Relaxed structures from a DFT study of these cases:
- Sn on In's site with added H near the interface of amorphous Al2O3 on bixbyite In2O3(001)
- Sn on In's site near the interface of amorphous Al2O3 on bixbyite In2O3(001)

They can include metastable forms and reference structures, such as a clean host or a free molecule. Learned potentials proposed many of the starting structures, and made any amorphous part.

A periodic cell (Al44HIn47O138Sn, charge +2), relaxed in r2SCAN:
231
Lattice="10.1571 0 0 0 10.1571 0 0 0 26.5713" pbc="T T T"
O 6.506 4.067 0.102
O 1.972 4.537 0.288
O 3.886 9.494 0.336
In 2.686 7.794 0.953
In 7.882 2.719 1.107
In 0.087 4.984 1.085
In 7.609 7.776 1.143
In 0.219 9.854 1.063
In 5.299 0.59 1.24
In 2.712 2.799 1.241
In 5.354 5.452 1.255
O 9.317 1.262 2.085
O 1.206 6.458 2.136
O 6.314 9.115 2.132
O 4.214 4.047 2.226
O 4.013 6.808 2.333
O 1.725 9.186 2.407
O 3.672 1.349 2.542
O 8.746 4.15 2.478
O 6.801 6.355 2.522
O 9.081 8.678 2.466
O 6.514 1.76 2.616
O 1.379 3.647 2.686
In 7.83 0.138 3.313
In 2.665 5.259 3.302
In 0.484 7.776 3.642
In 9.982 2.682 3.67
In 5.525 7.771 3.659
In 4.925 2.686 3.754
In 2.672 0.162 3.98
In 7.796 5.233 4.051
O 1.352 1.706 4.827
O 6.449 3.685 4.829
O 9.115 6.815 4.802
O 4.012 8.731 4.755
O 8.749 1.272 4.867
O 3.661 4.148 4.903
O 1.737 6.359 4.877
O 6.801 9.199 4.854
O 6.325 6.445 5.236
O 1.258 9.113 5.207
O 4.106 1.341 5.276
O 9.211 4.034 5.258
In 0.159 0.497 6.204
In 2.688 2.708 6.202
In 7.784 2.695 6.212
In 5.226 4.901 6.222
In 0.168 5.586 6.199
In 2.681 7.777 6.196
In 7.762 7.781 6.192
In 5.236 9.965 6.189
O 6.346 1.354 7.176
O 1.266 4.046 7.204
O 4.108 6.436 7.195
O 9.194 9.12 7.178
O 3.655 9.197 7.54
O 1.72 1.281 7.577
O 9.114 1.731 7.648
O 6.802 4.116 7.563
O 8.739 6.359 7.559
O 1.351 6.815 7.643
O 6.426 8.74 7.631
O 4.025 3.659 7.668
In 7.763 0.158 8.379
In 2.687 5.236 8.403
In 0.504 2.698 8.739
In 5.57 2.687 8.739
In 4.877 7.782 8.725
In 9.961 7.779 8.73
In 2.685 0.156 9.073
In 7.781 5.235 9.072
O 6.792 1.257 9.936
O 4.023 1.718 9.917
O 9.129 3.655 9.904
O 6.418 6.807 9.868
O 1.334 8.746 9.886
O 8.731 9.21 9.941
O 1.724 4.123 9.981
O 3.64 6.361 9.954
O 6.376 4.045 10.303
O 9.205 6.429 10.339
O 4.096 9.133 10.308
O 1.252 1.355 10.35
In 7.772 2.686 11.24
In 5.244 5.573 11.236
In 7.749 7.781 11.245
In 5.202 0.508 11.284
In 2.679 2.666 11.307
In 0.16 4.876 11.274
In 2.699 7.802 11.259
In 0.128 9.984 11.268
O 4.136 4.011 12.159
O 6.293 9.094 12.215
O 1.254 6.409 12.343
O 9.176 1.365 12.355
O 6.429 1.79 12.627
O 1.351 3.636 12.75
O 8.714 4.146 12.683
O 6.878 6.306 12.655
O 4.068 6.842 12.652
O 9.096 8.751 12.662
O 1.696 9.174 12.651
O 3.617 1.282 12.829
In 7.672 0.123 13.394
In 2.762 5.248 13.366
In 0.438 7.754 13.739
In 4.904 2.707 13.813
In 10.019 2.655 13.868
In 5.508 7.753 13.871
Sn 7.848 5.257 14.141
In 2.584 0.04 14.261
O 3.929 4.289 14.809
O 8.883 6.919 14.903
O 6.95 8.959 14.851
O 6.758 3.578 15.041
O 4.164 8.999 14.984
O 1.043 1.325 15.066
O 8.669 1.088 15.197
O 5.774 1.251 15.195
O 6.256 6.103 15.223
O 2.214 6.27 15.22
O 9.307 4.149 15.251
O 1.082 8.811 15.465
Al 7.243 1.973 15.767
H 9.685 6.545 16.029
Al 7.883 8.079 15.964
Al 4.787 0.099 16.074
Al 10.121 0.127 16.082
O 3.33 1.089 16.245
O 1.626 3.754 16.288
Al 6.021 4.7 16.265
Al 3.058 4.888 16.262
Al 1.697 7.271 16.642
Al 1.925 2.005 16.734
Al 0.076 4.519 16.674
O 0.08 6.312 16.873
O 9.091 9.007 16.916
O 4.619 4.086 17.135
O 7.468 4.847 17.389
O 6.997 7.561 17.358
O 0.619 1.016 17.533
O 7.264 2.058 17.523
O 2.739 6.04 17.641
O 5.585 9.868 17.562
O 1.345 8.37 18.055
O 9.764 3.856 18.276
O 2.41 2.778 18.441
Al 7.969 3.421 18.447
Al 7.555 6.291 18.419
Al 9.757 8.32 18.474
Al 4.142 3.194 18.582
Al 5.811 8.283 18.601
Al 6.468 0.814 18.709
O 4.079 7.96 18.891
Al 0.757 0.762 19.31
O 4.965 1.786 19.348
Al 2.559 8.695 19.342
Al 1.09 3.601 19.378
Al 3.262 6.172 19.417
O 6.198 6.618 19.424
O 8.916 6.976 19.39
O 6.789 9.415 19.605
O 2.434 0.254 19.731
O 6.902 3.946 19.713
O 4.241 4.555 19.676
O 9.692 9.642 19.655
O 7.678 1.488 19.983
O 0.296 2.231 20.203
O 1.821 4.944 20.202
O 2.105 7.348 20.343
Al 5.932 5.36 20.635
Al 8.169 9.903 20.711
Al 3.949 1.01 20.784
Al 6.511 2.602 20.93
O 4.295 6.278 21.217
Al 8.576 6.816 21.269
O 3.113 2.486 21.501
Al 3.733 4.237 21.457
Al 9.31 2.312 21.642
O 5.567 1.243 21.722
O 7.323 5.706 21.727
Al 1.662 6.183 21.678
O 5.472 3.963 21.799
O 7.895 8.402 21.794
O 3.74 9.521 21.759
O 9.144 0.583 22.04
O 10.05 6.142 22.011
O 7.788 2.993 22.091
Al 3.992 7.737 22.203
O 0.18 3.433 22.543
O 2.502 4.693 22.653
Al 1.855 2.879 22.84
O 1.486 0.995 22.918
O 2.41 7.372 22.882
Al 6.954 4.253 23.112
Al 2.93 0.017 23.198
Al 0.007 0.096 23.413
Al 9.955 4.991 23.434
Al 6.948 8.312 23.36
Al 5.74 1.204 23.482
O 5.223 7.772 23.488
O 0.111 8.59 23.948
O 6.915 10.045 23.978
O 4.109 0.952 24.102
O 6.176 2.756 24.152
O 8.433 4.686 24.185
O 6.129 5.427 24.157
O 7.96 7.387 24.436
O 1.701 3.168 24.614
O 0.879 5.887 24.564
Al 1.763 7.734 24.561
O 2.493 9.386 24.657
O 9.507 1.087 24.782
Al 4.839 6.386 24.897
Al 2.345 4.899 25.188
O 4.124 4.611 25.299
Al 7.484 5.809 25.285
Al 7.938 0.383 25.379
Al 9.45 7.798 25.401
O 3.144 6.835 25.46
Al 0.491 2.28 25.583
Al 5.284 3.292 25.576
Al 3.24 0.503 25.751
O 6.029 6.76 26.289
O 0.886 8.094 26.319
O 8.617 9.176 26.307
O 4.234 2.032 26.425
O 1.606 1.193 26.534
O 6.945 1.211 26.505
O 8.8 6.364 26.546
O 9.605 3.257 26.554

A periodic cell (Al44HIn47O138Sn, charge +1, net moment 1 μB), relaxed in r2SCAN:
231
Lattice="10.1571 0 0 0 10.1571 0 0 0 26.5713" pbc="T T T"
O 6.492 4.035 0.122
O 1.967 4.525 0.274
O 3.883 9.479 0.345
In 2.682 7.776 0.947
In 7.879 2.699 1.113
In 0.086 4.968 1.078
In 7.604 7.761 1.138
In 0.216 9.837 1.061
In 5.295 0.577 1.245
In 2.709 2.791 1.234
In 5.351 5.437 1.255
O 9.318 1.245 2.094
O 1.201 6.442 2.14
O 6.313 9.101 2.136
O 4.206 4.037 2.232
O 4.009 6.796 2.333
O 1.722 9.173 2.411
O 3.667 1.341 2.546
O 8.744 4.137 2.482
O 6.797 6.342 2.525
O 9.077 8.662 2.468
O 6.509 1.745 2.626
O 1.376 3.635 2.683
In 7.829 0.124 3.32
In 2.659 5.248 3.308
In 0.484 7.765 3.646
In 9.98 2.674 3.676
In 5.522 7.761 3.663
In 4.92 2.678 3.761
In 2.667 0.155 3.986
In 7.795 5.225 4.056
O 1.35 1.703 4.834
O 6.445 3.677 4.834
O 9.113 6.809 4.807
O 4.009 8.723 4.76
O 8.746 1.267 4.873
O 3.658 4.14 4.91
O 1.735 6.354 4.882
O 6.797 9.191 4.859
O 6.323 6.437 5.24
O 1.255 9.108 5.213
O 4.102 1.334 5.282
O 9.209 4.029 5.263
In 0.157 0.495 6.217
In 2.686 2.704 6.218
In 7.78 2.691 6.225
In 5.223 4.896 6.234
In 0.165 5.582 6.214
In 2.68 7.774 6.208
In 7.76 7.776 6.204
In 5.234 9.96 6.202
O 6.343 1.352 7.187
O 1.266 4.045 7.215
O 4.108 6.434 7.204
O 9.19 9.12 7.181
O 3.653 9.197 7.548
O 1.718 1.28 7.586
O 6.801 4.115 7.57
O 8.737 6.358 7.563
O 1.349 6.814 7.65
O 6.422 8.738 7.635
O 9.113 1.73 7.656
O 4.024 3.657 7.676
In 7.76 0.157 8.399
In 2.688 5.238 8.427
In 4.877 7.782 8.745
In 9.965 7.789 8.745
In 0.501 2.697 8.761
In 5.567 2.688 8.764
In 2.684 0.16 9.093
In 7.774 5.235 9.088
O 6.786 1.258 9.948
O 4.016 1.724 9.935
O 9.123 3.657 9.918
O 6.425 6.815 9.878
O 1.339 8.756 9.891
O 8.734 9.209 9.947
O 1.721 4.12 9.988
O 3.648 6.369 9.967
O 6.371 4.049 10.312
O 9.207 6.427 10.323
O 4.103 9.142 10.317
O 1.251 1.358 10.361
In 5.193 0.516 11.322
In 2.67 2.668 11.34
In 7.766 2.681 11.269
In 0.158 4.869 11.297
In 5.246 5.583 11.27
In 2.708 7.82 11.289
In 7.744 7.797 11.273
In 0.135 9.989 11.305
O 4.13 4.018 12.176
O 6.292 9.104 12.241
O 1.302 6.425 12.309
O 9.177 1.376 12.373
O 6.412 1.791 12.646
H 9.206 6.359 12.57
O 8.671 4.101 12.714
O 6.847 6.306 12.655
O 4.076 6.862 12.684
O 9.104 8.777 12.669
O 1.692 9.169 12.668
O 3.606 1.295 12.848
O 1.326 3.654 12.757
In 7.681 0.13 13.429
In 2.749 5.267 13.377
In 4.898 2.723 13.849
In 0.423 7.712 13.798
In 9.987 2.704 13.928
In 5.516 7.774 13.925
Sn 7.877 5.31 14.168
In 2.554 0.053 14.29
O 3.866 4.294 14.819
O 8.868 6.949 14.877
O 6.977 8.967 14.893
O 4.159 9.03 15.009
O 1.044 1.398 15.082
O 6.76 3.591 15.059
O 8.671 1.14 15.2
O 5.769 1.267 15.22
O 6.221 6.101 15.221
O 2.1 6.292 15.222
O 9.327 4.26 15.285
O 1.084 8.889 15.443
Al 7.237 1.991 15.789
Al 7.973 8.076 15.977
Al 4.762 0.135 16.103
Al 10.128 0.163 16.105
O 3.317 1.149 16.252
Al 6.031 4.716 16.28
Al 3.035 4.918 16.28
O 1.571 3.859 16.364
Al 1.899 2.085 16.734
Al 0.045 4.789 16.726
Al 1.666 7.309 16.666
O 9.121 9.054 16.929
O 4.628 4.079 17.121
O 0.1 6.514 17.186
O 7.467 4.86 17.396
O 7.031 7.575 17.358
O 0.616 1.073 17.535
O 7.284 2.063 17.546
O 2.837 6.113 17.619
O 5.575 9.885 17.581
O 1.457 8.504 18.021
O 9.761 3.924 18.294
O 2.436 2.795 18.442
Al 7.997 3.447 18.437
Al 7.582 6.305 18.419
Al 9.863 8.133 18.379
Al 4.162 3.196 18.572
Al 5.841 8.285 18.594
Al 6.498 0.808 18.72
O 4.125 7.985 18.965
Al 0.748 0.706 19.282
O 4.996 1.802 19.368
Al 1.087 3.594 19.357
Al 3.329 6.21 19.399
O 6.201 6.593 19.409
O 8.899 6.946 19.45
Al 2.593 8.72 19.358
O 6.81 9.402 19.604
O 9.732 9.535 19.61
O 6.922 3.917 19.722
O 4.274 4.563 19.66
O 2.451 0.275 19.758
O 7.71 1.456 20.013
O 0.295 2.2 20.167
O 1.863 4.899 20.232
O 2.091 7.33 20.299
Al 5.939 5.325 20.613
Al 8.229 9.837 20.666
Al 3.937 1.013 20.779
Al 6.5 2.573 20.922
O 4.286 6.268 21.215
Al 8.571 6.786 21.267
Al 3.704 4.243 21.433
O 3.106 2.484 21.505
Al 9.284 2.277 21.584
Al 1.661 6.173 21.645
O 5.548 1.228 21.729
O 7.311 5.681 21.74
O 5.456 3.947 21.792
O 7.901 8.376 21.8
O 3.742 9.502 21.766
O 9.174 0.544 22.012
O 10.054 6.12 22.009
O 7.772 2.955 22.101
Al 3.996 7.725 22.201
O 0.164 3.398 22.511
O 2.498 4.684 22.681
Al 1.842 2.864 22.823
O 1.497 0.98 22.937
O 2.404 7.361 22.862
Al 6.949 4.238 23.095
Al 2.938 0.002 23.201
Al 6.952 8.298 23.349
Al 0.01 0.082 23.4
Al 9.964 4.961 23.414
Al 5.741 1.191 23.479
O 5.227 7.746 23.491
O 0.116 8.579 23.953
O 6.912 10.028 23.979
O 4.115 0.931 24.116
O 6.176 2.736 24.162
O 8.44 4.671 24.175
O 6.131 5.398 24.17
O 7.959 7.377 24.439
Al 1.763 7.714 24.543
O 1.675 3.16 24.603
O 0.865 5.881 24.566
O 2.503 9.361 24.658
O 9.502 1.066 24.778
Al 4.84 6.367 24.893
Al 2.339 4.882 25.163
O 4.12 4.593 25.307
Al 7.496 5.797 25.269
Al 7.936 0.362 25.376
O 3.143 6.819 25.449
Al 9.457 7.778 25.396
Al 0.481 2.26 25.574
Al 5.281 3.278 25.576
Al 3.24 0.482 25.749
O 6.03 6.742 26.292
O 0.887 8.081 26.325
O 8.62 9.156 26.308
O 4.232 2.015 26.432
O 1.603 1.178 26.528
O 6.952 1.181 26.518
O 8.8 6.345 26.546
O 9.601 3.232 26.559

A periodic cell (Al44HIn47O138Sn, charge +2), relaxed in r2SCAN:
231
Lattice="10.1571 0 0 0 10.1571 0 0 0 26.5713" pbc="T T T"
O 6.505 4.043 0.124
O 1.981 4.55 0.283
O 3.888 9.488 0.351
In 2.691 7.783 0.94
In 7.888 2.708 1.107
In 0.092 4.985 1.064
In 7.607 7.767 1.131
In 0.224 9.84 1.056
In 5.304 0.588 1.237
In 2.716 2.801 1.22
In 5.354 5.443 1.247
O 9.325 1.248 2.093
O 6.32 9.111 2.135
O 4.212 4.048 2.231
O 1.196 6.45 2.152
O 4.013 6.805 2.335
O 1.724 9.177 2.417
O 3.675 1.352 2.543
O 8.754 4.149 2.487
O 6.801 6.351 2.532
O 9.076 8.661 2.483
O 6.518 1.754 2.626
O 1.388 3.64 2.679
In 7.834 0.132 3.308
In 2.661 5.257 3.292
In 5.528 7.771 3.647
In 4.926 2.687 3.745
In 9.984 2.69 3.653
In 0.484 7.775 3.65
In 2.673 0.166 3.968
In 7.804 5.236 4.051
O 1.359 1.724 4.823
O 6.447 3.691 4.828
O 4.021 8.735 4.753
O 8.748 1.29 4.861
O 3.658 4.152 4.908
O 1.74 6.357 4.884
O 9.12 6.817 4.868
O 6.8 9.205 4.861
O 1.266 9.121 5.219
O 4.106 1.345 5.279
O 9.215 4.047 5.277
O 6.333 6.448 5.252
In 0.166 0.534 6.177
In 2.696 2.714 6.205
In 7.782 2.7 6.203
In 5.219 4.902 6.214
In 0.184 5.584 6.218
In 2.703 7.778 6.179
In 7.741 7.786 6.204
In 5.234 9.973 6.186
O 9.172 9.17 7.12
O 6.34 1.368 7.183
O 1.279 4.057 7.229
O 4.115 6.439 7.205
O 3.654 9.204 7.545
O 1.72 1.284 7.583
O 6.804 4.127 7.554
O 1.372 6.829 7.641
O 6.424 8.75 7.64
O 9.112 1.743 7.651
O 4.035 3.662 7.674
O 8.791 6.417 7.716
In 7.75 0.182 8.374
In 2.709 5.237 8.423
In 10.031 7.935 8.61
In 0.508 2.693 8.749
In 4.861 7.795 8.738
In 5.572 2.689 8.754
In 2.695 0.169 9.086
In 7.733 5.222 9.076
O 4.025 1.731 9.926
O 9.149 3.674 9.915
O 6.405 6.841 9.883
O 1.328 8.747 9.895
O 8.751 9.159 9.896
O 6.803 1.25 9.958
O 1.758 4.097 9.991
O 3.639 6.373 9.975
O 6.375 4.053 10.314
O 4.092 9.151 10.324
O 1.256 1.35 10.363
O 8.91 6.224 10.781
In 5.173 0.548 11.333
In 7.78 2.688 11.274
In 0.254 4.752 11.348
In 5.237 5.586 11.283
In 2.706 7.813 11.3
In 7.612 7.963 11.261
In 0.131 9.997 11.319
In 2.697 2.646 11.354
H 8.332 5.816 11.468
O 4.13 4.022 12.183
O 1.253 6.399 12.315
O 6.225 9.154 12.296
O 9.175 1.391 12.381
O 6.413 1.821 12.644
O 6.875 6.298 12.642
O 9.067 8.793 12.64
O 8.705 4.146 12.716
O 4.074 6.865 12.694
O 1.683 9.162 12.66
O 1.363 3.602 12.8
O 3.614 1.282 12.852
In 2.752 5.275 13.403
In 7.66 0.161 13.474
In 0.396 7.723 13.774
In 4.895 2.719 13.874
In 9.989 2.69 13.969
In 5.503 7.758 13.971
Sn 7.858 5.286 14.193
In 2.554 0.038 14.303
O 3.865 4.28 14.828
O 8.869 6.932 14.811
O 6.995 8.937 14.893
O 4.158 9.025 15.025
O 1.05 1.377 15.089
O 6.75 3.584 15.071
O 8.676 1.146 15.208
O 5.797 1.238 15.202
O 6.214 6.085 15.229
O 2.122 6.283 15.227
O 9.312 4.238 15.302
O 1.078 8.877 15.425
Al 7.24 1.991 15.809
Al 7.999 8.047 15.975
Al 4.77 0.133 16.112
Al 10.142 0.148 16.118
O 3.333 1.161 16.238
Al 6.034 4.71 16.313
Al 3.034 4.9 16.296
O 1.563 3.844 16.354
Al 1.909 2.079 16.749
Al 0.039 4.768 16.742
Al 1.661 7.283 16.672
O 9.13 9.041 16.924
O 4.625 4.07 17.131
O 0.082 6.501 17.162
O 7.479 4.846 17.406
O 7.049 7.556 17.354
O 0.628 1.062 17.542
O 7.277 2.061 17.554
O 2.82 6.09 17.631
O 5.587 9.878 17.581
O 1.457 8.488 18.014
O 9.766 3.913 18.309
O 2.438 2.798 18.444
Al 7.597 6.294 18.43
Al 9.864 8.136 18.392
Al 8.003 3.429 18.463
Al 4.165 3.193 18.59
Al 5.851 8.274 18.596
Al 6.496 0.802 18.732
O 4.13 7.973 18.949
Al 0.755 0.706 19.297
Al 2.601 8.714 19.35
O 4.993 1.792 19.368
Al 1.095 3.593 19.375
Al 3.328 6.202 19.41
O 6.212 6.592 19.411
O 8.913 6.942 19.456
O 6.817 9.398 19.606
O 9.736 9.537 19.612
O 6.922 3.921 19.73
O 4.279 4.562 19.67
O 2.459 0.269 19.754
O 7.713 1.462 20.007
O 0.305 2.199 20.18
O 1.871 4.901 20.243
O 2.098 7.332 20.3
Al 5.945 5.331 20.624
Al 8.234 9.84 20.672
Al 3.946 1.011 20.786
Al 6.511 2.577 20.934
O 4.295 6.273 21.218
Al 8.582 6.789 21.277
Al 3.716 4.244 21.446
O 3.114 2.485 21.509
Al 9.302 2.281 21.604
O 5.56 1.23 21.732
O 7.321 5.685 21.747
Al 1.67 6.178 21.653
O 5.466 3.951 21.803
O 7.91 8.379 21.804
O 3.751 9.506 21.77
O 9.181 0.546 22.017
O 10.064 6.123 22.017
O 7.787 2.961 22.105
Al 4.006 7.73 22.205
O 0.179 3.404 22.524
O 2.513 4.688 22.695
Al 1.856 2.868 22.836
O 1.504 0.985 22.943
O 2.413 7.366 22.865
Al 6.96 4.242 23.101
Al 2.945 0.004 23.205
Al 0.019 0.084 23.404
Al 9.974 4.967 23.422
Al 6.96 8.301 23.353
Al 5.748 1.193 23.483
O 5.236 7.749 23.496
O 0.125 8.581 23.957
O 6.92 10.03 23.984
O 4.122 0.935 24.119
O 6.187 2.738 24.165
O 8.45 4.673 24.183
O 6.139 5.4 24.177
O 7.967 7.38 24.444
Al 1.771 7.72 24.543
O 1.69 3.165 24.616
O 0.873 5.89 24.575
O 2.508 9.366 24.663
O 9.51 1.069 24.782
Al 4.851 6.379 24.894
Al 2.351 4.892 25.165
O 4.132 4.605 25.324
Al 7.505 5.799 25.272
Al 7.944 0.365 25.377
Al 9.466 7.781 25.397
O 3.153 6.829 25.451
Al 0.488 2.263 25.575
Al 5.292 3.287 25.575
Al 3.247 0.487 25.75
O 6.04 6.754 26.298
O 0.893 8.086 26.334
O 8.629 9.159 26.314
O 4.243 2.023 26.432
O 1.611 1.184 26.534
O 6.964 1.185 26.522
O 9.615 3.238 26.567
O 8.807 6.35 26.552

A periodic cell (Al44HIn47O138Sn, charge +1, net moment 1 μB), relaxed in r2SCAN:
231
Lattice="10.1571 0 0 0 10.1571 0 0 0 26.5713" pbc="T T T"
O 6.514 4.07 0.086
O 1.973 4.524 0.273
O 3.894 9.487 0.326
In 2.69 7.788 0.952
In 7.887 2.715 1.103
In 0.096 4.975 1.088
In 7.619 7.77 1.143
In 0.224 9.848 1.061
In 5.303 0.583 1.237
In 2.719 2.795 1.24
In 5.364 5.449 1.256
O 9.322 1.259 2.071
O 1.216 6.456 2.125
O 6.322 9.11 2.121
O 4.222 4.04 2.213
O 4.022 6.803 2.323
O 1.734 9.183 2.394
O 3.678 1.344 2.531
O 8.749 4.146 2.467
O 6.811 6.35 2.513
O 9.091 8.675 2.456
O 6.52 1.757 2.603
O 1.38 3.65 2.673
In 7.837 0.135 3.312
In 2.674 5.256 3.304
In 0.493 7.771 3.641
In 9.989 2.679 3.67
In 5.534 7.768 3.66
In 4.934 2.683 3.752
In 2.68 0.159 3.978
In 7.804 5.229 4.05
O 4.016 8.729 4.742
O 1.362 1.704 4.813
O 6.459 3.681 4.817
O 9.122 6.812 4.788
O 6.807 9.195 4.843
O 8.758 1.271 4.855
O 3.671 4.143 4.891
O 1.744 6.358 4.866
O 9.221 4.031 5.245
O 6.333 6.441 5.224
O 1.265 9.111 5.194
O 4.115 1.337 5.263
In 0.169 0.494 6.203
In 2.697 2.705 6.202
In 7.793 2.694 6.212
In 5.236 4.899 6.222
In 0.175 5.583 6.2
In 2.689 7.776 6.195
In 7.772 7.778 6.191
In 5.244 9.964 6.19
O 6.355 1.353 7.168
O 1.277 4.043 7.195
O 4.117 6.436 7.184
O 9.203 9.117 7.168
O 8.75 6.356 7.545
O 3.664 9.198 7.529
O 1.73 1.278 7.565
O 9.124 1.729 7.636
O 6.812 4.116 7.553
O 1.361 6.813 7.634
O 6.435 8.738 7.619
O 4.035 3.656 7.657
In 7.773 0.157 8.377
In 2.697 5.234 8.404
In 0.513 2.696 8.738
In 5.579 2.687 8.739
In 4.888 7.779 8.722
In 9.973 7.778 8.729
In 2.695 0.156 9.071
In 7.793 5.232 9.068
O 6.802 1.255 9.932
O 4.033 1.718 9.915
O 9.14 3.656 9.895
O 3.655 6.357 9.949
O 6.432 6.804 9.856
O 1.345 8.748 9.88
O 8.742 9.211 9.935
O 1.736 4.122 9.978
O 1.264 1.357 10.342
O 6.386 4.041 10.298
O 9.218 6.431 10.331
O 4.107 9.13 10.3
In 7.787 2.684 11.237
In 5.258 5.572 11.234
In 7.758 7.781 11.238
In 5.213 0.504 11.282
In 2.69 2.666 11.308
In 0.174 4.88 11.273
In 2.707 7.799 11.254
In 0.138 9.987 11.262
O 4.152 4.009 12.168
O 6.299 9.091 12.216
O 1.27 6.409 12.345
O 9.193 1.363 12.358
O 6.445 1.786 12.63
O 8.733 4.142 12.68
O 6.888 6.311 12.652
O 4.078 6.846 12.652
O 9.1 8.751 12.661
O 1.702 9.178 12.651
O 3.631 1.282 12.836
O 1.378 3.639 12.762
In 7.686 0.121 13.388
In 2.783 5.252 13.369
In 0.44 7.756 13.731
In 4.923 2.711 13.806
In 10.036 2.655 13.862
In 5.514 7.76 13.867
Sn 7.865 5.263 14.133
In 2.595 0.039 14.255
O 3.984 4.321 14.826
O 8.892 6.928 14.924
O 6.951 8.971 14.858
O 6.774 3.575 15.045
O 4.166 9 15.001
O 1.06 1.327 15.082
O 8.682 1.081 15.21
O 5.78 1.259 15.211
O 6.268 6.118 15.224
O 2.232 6.265 15.232
O 9.324 4.145 15.257
O 1.091 8.807 15.474
Al 7.257 1.971 15.769
H 9.687 6.557 16.032
Al 7.884 8.084 15.963
Al 4.793 0.104 16.08
Al 10.128 0.126 16.081
Al 6 4.7 16.232
O 3.345 1.095 16.278
O 1.65 3.757 16.3
Al 3.075 4.898 16.267
Al 1.704 7.28 16.635
Al 1.93 2.001 16.732
Al 0.098 4.527 16.667
O 0.091 6.318 16.878
O 9.094 9.008 16.924
O 4.626 4.085 17.149
O 7.453 4.854 17.379
O 6.996 7.574 17.362
O 0.623 1.015 17.539
O 7.282 2.052 17.532
O 5.588 9.871 17.573
O 2.749 6.046 17.651
O 1.352 8.371 18.062
O 9.768 3.866 18.271
Al 7.969 3.443 18.421
Al 7.551 6.295 18.406
O 2.412 2.771 18.454
Al 9.763 8.314 18.47
Al 4.143 3.186 18.582
Al 5.813 8.286 18.6
Al 6.482 0.81 18.712
O 4.085 7.962 18.907
Al 0.761 0.757 19.309
Al 2.562 8.692 19.346
O 4.976 1.786 19.358
Al 1.088 3.599 19.374
Al 3.269 6.17 19.418
O 6.199 6.611 19.422
O 8.914 6.971 19.387
O 6.795 9.406 19.61
O 2.438 0.251 19.739
O 6.912 3.932 19.711
O 4.244 4.547 19.679
O 9.7 9.632 19.66
O 7.683 1.467 20.005
O 0.295 2.227 20.199
O 1.821 4.938 20.206
O 2.11 7.343 20.348
Al 5.936 5.346 20.625
Al 8.175 9.893 20.712
Al 3.951 1.004 20.783
Al 6.511 2.59 20.925
O 4.297 6.269 21.218
Al 8.575 6.807 21.26
O 3.115 2.481 21.502
Al 3.735 4.232 21.456
Al 9.302 2.302 21.63
O 5.565 1.235 21.726
O 7.325 5.696 21.721
Al 1.662 6.176 21.676
O 5.475 3.954 21.795
O 7.899 8.392 21.794
O 3.743 9.513 21.758
O 9.149 0.574 22.042
O 10.049 6.134 22.006
O 7.785 2.983 22.092
Al 3.993 7.73 22.2
O 0.176 3.423 22.534
O 2.502 4.686 22.652
Al 1.852 2.87 22.831
O 1.491 0.986 22.913
O 2.411 7.365 22.881
Al 6.953 4.247 23.106
Al 2.934 0.01 23.196
Al 0.012 0.089 23.411
Al 9.953 4.981 23.427
Al 6.95 8.303 23.358
Al 5.743 1.197 23.483
O 5.225 7.767 23.483
O 0.113 8.582 23.942
O 6.919 10.038 23.974
O 4.113 0.942 24.101
O 6.176 2.751 24.148
O 6.131 5.423 24.148
O 8.432 4.678 24.179
O 7.961 7.376 24.431
O 1.701 3.158 24.603
O 0.879 5.877 24.555
Al 1.765 7.727 24.561
O 2.493 9.381 24.653
O 9.513 1.081 24.779
Al 4.84 6.377 24.893
Al 2.346 4.89 25.175
O 4.125 4.601 25.282
Al 7.483 5.797 25.286
Al 7.944 0.377 25.375
Al 9.451 7.789 25.396
O 3.146 6.826 25.453
Al 0.496 2.274 25.581
Al 5.287 3.288 25.572
Al 3.243 0.498 25.748
O 6.03 6.752 26.28
O 0.889 8.083 26.308
O 8.621 9.169 26.299
O 4.239 2.027 26.418
O 1.613 1.187 26.525
O 6.948 1.21 26.493
O 9.606 3.255 26.542
O 8.803 6.357 26.54
